Relaxed structures from a DFT study of SiCl2F adsorbed on Co/Si-terminated CoSi(100)

They can include metastable forms and reference structures, such as a clean host or a free molecule. Learned potentials proposed many of the starting structures, and made any amorphous part.

A slab (Cl2Co48FSi49), relaxed in rev-vdW-DF2 with the first 48 atoms held:
100
Lattice="12.4992 0 0 -3.1248 9.3744 0 0 0 25" pbc="T T F"
Co 0 2.219 6
Co 6.25 2.219 6
Co 3.125 5.344 6
Co 9.374 5.344 6
Co 0 8.469 6
Co 6.25 8.469 6
Si 0.983 0 6.055
Si 7.232 0 6.055
Si 4.107 3.125 6.055
Si 10.357 3.125 6.055
Si 0.983 6.25 6.055
Si 7.232 6.25 6.055
Si 4.687 0.58 6.874
Si 10.937 0.58 6.874
Co 2.468 1.562 6.929
Co 8.718 1.562 6.929
Si 1.562 3.704 6.874
Si 7.812 3.704 6.874
Co -0.657 4.687 6.929
Co 5.593 4.687 6.929
Si -1.562 6.829 6.874
Si 4.687 6.829 6.874
Co 2.468 7.812 6.929
Co 8.718 7.812 6.929
Co 4.687 2.468 8.21
Co 10.937 2.468 8.21
Co 1.562 5.593 8.21
Co 7.812 5.593 8.21
Co -1.562 8.718 8.21
Co 4.687 8.718 8.21
Si 0.58 1.562 8.264
Si 6.829 1.562 8.264
Si 3.704 4.687 8.264
Si 9.954 4.687 8.264
Si 0.58 7.812 8.264
Si 6.829 7.812 8.264
Co 5.344 0 9.139
Co 11.594 0 9.139
Si 3.125 0.983 9.084
Si 9.374 0.983 9.084
Co 2.219 3.125 9.139
Co 8.469 3.125 9.139
Si 0 4.107 9.084
Si 6.25 4.107 9.084
Co -0.906 6.25 9.139
Co 5.344 6.25 9.139
Si 3.125 7.232 9.084
Si 9.374 7.232 9.084
Co 0.01 2.229 10.431
Co 6.267 2.214 10.425
Co 3.152 5.339 10.418
Co 9.39 5.343 10.429
Co 0.008 8.463 10.41
Co 6.259 8.463 10.432
Si 0.979 0.004 10.477
Si 7.233 0.003 10.498
Si 4.117 3.115 10.491
Si 10.356 3.134 10.507
Si 0.993 6.239 10.469
Si 7.236 6.242 10.499
Si 4.705 0.562 11.305
Si 10.937 0.572 11.307
Co 2.479 1.543 11.295
Co 8.726 1.533 11.325
Si 1.577 3.689 11.304
Si 7.823 3.687 11.312
Co 5.618 4.648 11.317
Si -1.559 6.819 11.325
Si 4.705 6.812 11.303
Co 2.49 7.794 11.301
Co 8.732 7.787 11.315
Co -0.649 4.693 11.352
Co 4.726 2.443 12.611
Co 10.976 2.49 12.62
Co 1.631 5.599 12.57
Co 7.877 5.61 12.622
Co 4.71 8.728 12.623
Co -1.526 8.759 12.585
Si 0.587 7.774 12.698
Si 0.6 1.552 12.838
Si 3.745 4.645 12.839
Si 6.85 7.793 12.847
Si 6.831 1.488 12.918
Si 10.007 4.681 12.903
Si 3.186 0.936 13.448
Co 2.217 3.066 13.422
Co 8.456 3.066 13.411
Co 5.345 6.18 13.406
Co 8.459 9.321 13.417
Si 9.463 0.939 13.479
Si 6.351 4.049 13.47
Si 0.108 4.072 13.484
Co -0.85 6.218 13.527
Si 3.225 7.148 13.463
Si 9.478 7.212 13.472
Co 2.138 9.183 13.547
Si 1.507 8.533 15.579
Cl -0.112 6.937 15.674
F 3.876 0.223 16.533
Cl 2.883 7.649 16.879

A slab (Cl2Co48FSi49), relaxed in rev-vdW-DF2 with the first 48 atoms held:
100
Lattice="12.4992 0 0 -3.1248 9.3744 0 0 0 25" pbc="T T F"
Co 0 2.219 6
Co 6.25 2.219 6
Co 3.125 5.344 6
Co 9.374 5.344 6
Co 0 8.469 6
Co 6.25 8.469 6
Si 0.983 0 6.055
Si 7.232 0 6.055
Si 4.107 3.125 6.055
Si 10.357 3.125 6.055
Si 0.983 6.25 6.055
Si 7.232 6.25 6.055
Si 4.687 0.58 6.874
Si 10.937 0.58 6.874
Co 2.468 1.562 6.929
Co 8.718 1.562 6.929
Si 1.562 3.704 6.874
Si 7.812 3.704 6.874
Co -0.657 4.687 6.929
Co 5.593 4.687 6.929
Si -1.562 6.829 6.874
Si 4.687 6.829 6.874
Co 2.468 7.812 6.929
Co 8.718 7.812 6.929
Co 4.687 2.468 8.21
Co 10.937 2.468 8.21
Co 1.562 5.593 8.21
Co 7.812 5.593 8.21
Co -1.562 8.718 8.21
Co 4.687 8.718 8.21
Si 0.58 1.562 8.264
Si 6.829 1.562 8.264
Si 3.704 4.687 8.264
Si 9.954 4.687 8.264
Si 0.58 7.812 8.264
Si 6.829 7.812 8.264
Co 5.344 0 9.139
Co 11.594 0 9.139
Si 3.125 0.983 9.084
Si 9.374 0.983 9.084
Co 2.219 3.125 9.139
Co 8.469 3.125 9.139
Si 0 4.107 9.084
Si 6.25 4.107 9.084
Co -0.906 6.25 9.139
Co 5.344 6.25 9.139
Si 3.125 7.232 9.084
Si 9.374 7.232 9.084
Co 0.015 2.218 10.43
Co 6.276 2.215 10.418
Co 3.133 5.338 10.411
Co 9.384 5.339 10.432
Co 0.009 8.478 10.431
Co 6.267 8.464 10.425
Si 0.981 0.009 10.507
Si 4.118 3.115 10.469
Si 10.361 3.118 10.5
Si 0.979 6.253 10.477
Si 7.233 6.252 10.499
Si 4.117 9.365 10.49
Si 4.701 0.566 11.302
Si 10.947 0.563 11.312
Co 8.742 1.524 11.317
Si 1.566 3.695 11.326
Si 7.828 3.687 11.305
Co -0.641 4.662 11.316
Co 5.617 4.667 11.303
Si -1.562 6.822 11.308
Si 4.707 6.811 11.304
Co 2.478 7.793 11.292
Co 8.726 7.783 11.325
Co 2.475 1.569 11.35
Co 4.755 2.474 12.569
Co 11.002 2.486 12.623
Co 1.6 5.636 12.587
Co 7.836 5.604 12.623
Co -1.524 8.741 12.62
Co 4.726 8.693 12.611
Si 3.712 4.649 12.695
Si 6.871 1.522 12.842
Si 9.976 4.668 12.847
Si 0.598 7.801 12.837
Si 0.632 1.558 12.903
Si 6.83 7.74 12.918
Co 8.47 3.056 13.408
Co -0.916 6.197 13.419
Si 3.184 7.189 13.444
Co 2.215 9.317 13.417
Co 8.455 9.316 13.411
Si 3.231 0.947 13.479
Si 9.474 0.925 13.471
Co 2.276 3.093 13.528
Si 6.35 4.025 13.472
Si 0.105 4.088 13.474
Co 5.264 6.058 13.542
Si 9.463 7.19 13.478
Si 4.574 5.476 15.567
Cl 3.044 3.797 15.672
F 5.588 4.877 16.67
Cl 3.488 6.902 16.67

A slab (Cl2Co48FSi49), relaxed in rev-vdW-DF2 with the first 48 atoms held:
100
Lattice="12.4992 0 0 -3.1248 9.3744 0 0 0 25" pbc="T T F"
Co 0 2.219 6
Co 6.25 2.219 6
Co 3.125 5.344 6
Co 9.374 5.344 6
Co 0 8.469 6
Co 6.25 8.469 6
Si 0.983 0 6.055
Si 7.232 0 6.055
Si 4.107 3.125 6.055
Si 10.357 3.125 6.055
Si 0.983 6.25 6.055
Si 7.232 6.25 6.055
Si 4.687 0.58 6.874
Si 10.937 0.58 6.874
Co 2.468 1.562 6.929
Co 8.718 1.562 6.929
Si 1.562 3.704 6.874
Si 7.812 3.704 6.874
Co -0.657 4.687 6.929
Co 5.593 4.687 6.929
Si -1.562 6.829 6.874
Si 4.687 6.829 6.874
Co 2.468 7.812 6.929
Co 8.718 7.812 6.929
Co 4.687 2.468 8.21
Co 10.937 2.468 8.21
Co 1.562 5.593 8.21
Co 7.812 5.593 8.21
Co -1.562 8.718 8.21
Co 4.687 8.718 8.21
Si 0.58 1.562 8.264
Si 6.829 1.562 8.264
Si 3.704 4.687 8.264
Si 9.954 4.687 8.264
Si 0.58 7.812 8.264
Si 6.829 7.812 8.264
Co 5.344 0 9.139
Co 11.594 0 9.139
Si 3.125 0.983 9.084
Si 9.374 0.983 9.084
Co 2.219 3.125 9.139
Co 8.469 3.125 9.139
Si 0 4.107 9.084
Si 6.25 4.107 9.084
Co -0.906 6.25 9.139
Co 5.344 6.25 9.139
Si 3.125 7.232 9.084
Si 9.374 7.232 9.084
Co 6.263 2.214 10.428
Co 3.136 5.338 10.419
Co 9.384 5.341 10.437
Co 0.013 8.462 10.421
Co 6.27 8.475 10.432
Si 7.231 -0.001 10.478
Co -0.008 2.207 10.45
Si 4.111 3.121 10.487
Si 10.358 3.122 10.503
Si 0.982 6.25 10.483
Si 7.236 6.254 10.493
Si -2.137 9.371 10.489
Si 4.693 0.566 11.301
Si 10.971 0.593 11.315
Co 2.495 1.533 11.298
Co 8.743 1.566 11.301
Si 1.573 3.695 11.289
Si 7.823 3.693 11.329
Co -0.646 4.645 11.323
Co 5.612 4.657 11.303
Si -1.553 6.823 11.295
Si 4.691 6.804 11.298
Co 2.48 7.785 11.307
Co 8.727 7.813 11.337
Co 4.732 2.49 12.609
Co 1.622 5.626 12.591
Co 7.842 5.607 12.621
Co -1.511 8.733 12.609
Co 4.695 8.706 12.582
Si 0.648 1.513 12.817
Si 6.837 1.544 12.815
Co 11.005 2.499 12.814
Si 3.736 4.673 12.834
Si 9.957 4.693 12.806
Si 0.61 7.797 12.845
Si 6.86 7.753 12.839
Si 9.375 0.814 13.317
Co 2.221 3.074 13.388
Si 0.153 4.112 13.448
Co -0.918 6.204 13.393
Co 5.33 6.189 13.417
Co 2.209 9.321 13.408
Si 3.218 0.947 13.477
Co 8.467 3.003 13.498
Si 6.326 4.068 13.463
Si 3.208 7.183 13.48
Si 9.469 7.192 13.474
Co 8.425 9.318 13.497
Si 10.861 2.458 15.013
Cl 11.447 0.548 15.855
Cl 8.934 2.871 15.894
F -0.763 3.413 15.993

A slab (Cl2Co48FSi49), relaxed in rev-vdW-DF2 with the first 48 atoms held:
100
Lattice="12.4992 0 0 -3.1248 9.3744 0 0 0 25" pbc="T T F"
Co 0 2.219 6
Co 6.25 2.219 6
Co 3.125 5.344 6
Co 9.374 5.344 6
Co 0 8.469 6
Co 6.25 8.469 6
Si 0.983 0 6.055
Si 7.232 0 6.055
Si 4.107 3.125 6.055
Si 10.357 3.125 6.055
Si 0.983 6.25 6.055
Si 7.232 6.25 6.055
Si 4.687 0.58 6.874
Si 10.937 0.58 6.874
Co 2.468 1.562 6.929
Co 8.718 1.562 6.929
Si 1.562 3.704 6.874
Si 7.812 3.704 6.874
Co -0.657 4.687 6.929
Co 5.593 4.687 6.929
Si -1.562 6.829 6.874
Si 4.687 6.829 6.874
Co 2.468 7.812 6.929
Co 8.718 7.812 6.929
Co 4.687 2.468 8.21
Co 10.937 2.468 8.21
Co 1.562 5.593 8.21
Co 7.812 5.593 8.21
Co -1.562 8.718 8.21
Co 4.687 8.718 8.21
Si 0.58 1.562 8.264
Si 6.829 1.562 8.264
Si 3.704 4.687 8.264
Si 9.954 4.687 8.264
Si 0.58 7.812 8.264
Si 6.829 7.812 8.264
Co 5.344 0 9.139
Co 11.594 0 9.139
Si 3.125 0.983 9.084
Si 9.374 0.983 9.084
Co 2.219 3.125 9.139
Co 8.469 3.125 9.139
Si 0 4.107 9.084
Si 6.25 4.107 9.084
Co -0.906 6.25 9.139
Co 5.344 6.25 9.139
Si 3.125 7.232 9.084
Si 9.374 7.232 9.084
Co 0.014 2.216 10.427
Co 6.259 2.216 10.418
Co 3.136 5.338 10.43
Co 9.391 5.346 10.419
Co 0.012 8.469 10.428
Co 6.259 8.471 10.43
Si 0.983 -0.001 10.497
Si 7.233 0 10.497
Si 4.11 3.118 10.498
Si 10.357 3.129 10.492
Si 0.982 6.249 10.493
Si 7.234 6.247 10.488
Si 4.699 0.575 11.306
Si 10.942 0.564 11.309
Co 2.493 1.538 11.317
Co 8.727 1.548 11.325
Si 1.568 3.693 11.308
Si 7.828 3.694 11.29
Co -0.642 4.663 11.311
Co 5.607 4.655 11.312
Si -1.556 6.819 11.307
Si 4.696 6.819 11.303
Co 2.484 7.786 11.309
Co 8.732 7.783 11.311
Co 4.755 2.499 12.631
Co 10.985 2.485 12.598
Co 1.604 5.615 12.612
Co 7.85 5.59 12.593
Co -1.521 8.738 12.616
Co 4.739 8.738 12.619
Si 0.606 1.543 12.84
Si 3.723 4.666 12.832
Si 0.605 7.796 12.848
Si 6.871 1.536 12.868
Si 9.978 4.656 12.873
Si 6.865 7.781 12.854
Co 2.209 3.07 13.418
Co -0.919 6.198 13.41
Co 5.344 6.181 13.395
Co 2.216 9.32 13.405
Co 8.459 9.317 13.415
Si 3.228 0.946 13.47
Si 9.475 0.951 13.497
Co 8.493 3.021 13.463
Si 0.088 4.071 13.473
Si 6.366 4.052 13.492
Si 3.224 7.191 13.457
Si 9.461 7.178 13.468
Si 8.286 3.223 15.623
Cl 6.237 3.957 16.079
F 8.293 1.945 16.609
Cl 9.464 4.619 16.63

A slab (Cl2Co48FSi49), relaxed in rev-vdW-DF2 with the first 48 atoms held:
100
Lattice="12.4992 0 0 -3.1248 9.3744 0 0 0 25" pbc="T T F"
Co 0 2.219 6
Co 6.25 2.219 6
Co 3.125 5.344 6
Co 9.374 5.344 6
Co 0 8.469 6
Co 6.25 8.469 6
Si 0.983 0 6.055
Si 7.232 0 6.055
Si 4.107 3.125 6.055
Si 10.357 3.125 6.055
Si 0.983 6.25 6.055
Si 7.232 6.25 6.055
Si 4.687 0.58 6.874
Si 10.937 0.58 6.874
Co 2.468 1.562 6.929
Co 8.718 1.562 6.929
Si 1.562 3.704 6.874
Si 7.812 3.704 6.874
Co -0.657 4.687 6.929
Co 5.593 4.687 6.929
Si -1.562 6.829 6.874
Si 4.687 6.829 6.874
Co 2.468 7.812 6.929
Co 8.718 7.812 6.929
Co 4.687 2.468 8.21
Co 10.937 2.468 8.21
Co 1.562 5.593 8.21
Co 7.812 5.593 8.21
Co -1.562 8.718 8.21
Co 4.687 8.718 8.21
Si 0.58 1.562 8.264
Si 6.829 1.562 8.264
Si 3.704 4.687 8.264
Si 9.954 4.687 8.264
Si 0.58 7.812 8.264
Si 6.829 7.812 8.264
Co 5.344 0 9.139
Co 11.594 0 9.139
Si 3.125 0.983 9.084
Si 9.374 0.983 9.084
Co 2.219 3.125 9.139
Co 8.469 3.125 9.139
Si 0 4.107 9.084
Si 6.25 4.107 9.084
Co -0.906 6.25 9.139
Co 5.344 6.25 9.139
Si 3.125 7.232 9.084
Si 9.374 7.232 9.084
Co 0.017 2.222 10.419
Co 6.261 2.214 10.43
Co 3.136 5.344 10.428
Co 9.384 5.346 10.43
Co 0.014 8.466 10.428
Co 6.259 8.465 10.418
Si 0.983 0.004 10.493
Si 4.106 3.124 10.493
Si 10.359 3.121 10.489
Si 0.984 6.249 10.496
Si 7.233 6.249 10.496
Si 4.11 9.368 10.498
Si 4.692 0.569 11.308
Si 10.953 0.57 11.29
Co 2.481 1.538 11.312
Co 8.732 1.531 11.312
Si 1.568 3.693 11.308
Si 7.821 3.694 11.303
Co -0.642 4.657 11.312
Co 5.609 4.662 11.309
Si -1.556 6.814 11.307
Si 4.698 6.825 11.306
Co 2.492 7.788 11.317
Co 8.728 7.796 11.321
Co 4.728 2.491 12.611
Co 10.976 2.464 12.595
Co 1.605 5.614 12.616
Co 7.864 5.615 12.618
Co -1.514 8.733 12.599
Co 4.755 8.749 12.63
Si 6.847 1.542 12.831
Si 3.731 4.672 12.847
Si 0.606 7.793 12.841
Si 0.604 1.529 12.886
Si 9.991 4.655 12.853
Si 6.869 7.785 12.863
Co 2.206 3.074 13.411
Co 8.468 3.058 13.394
Co -0.915 6.192 13.414
Co 5.341 6.195 13.407
Co 2.208 9.321 13.418
Si 3.213 0.948 13.474
Si 9.491 0.927 13.494
Si 0.089 4.054 13.47
Si 6.349 4.067 13.458
Si 3.228 7.197 13.471
Si 9.476 7.196 13.49
Co 8.492 9.265 13.457
Si 11.391 0.044 15.618
Cl 9.352 0.837 16.059
F -0.227 1.121 16.434
Cl 8.274 7.741 16.858
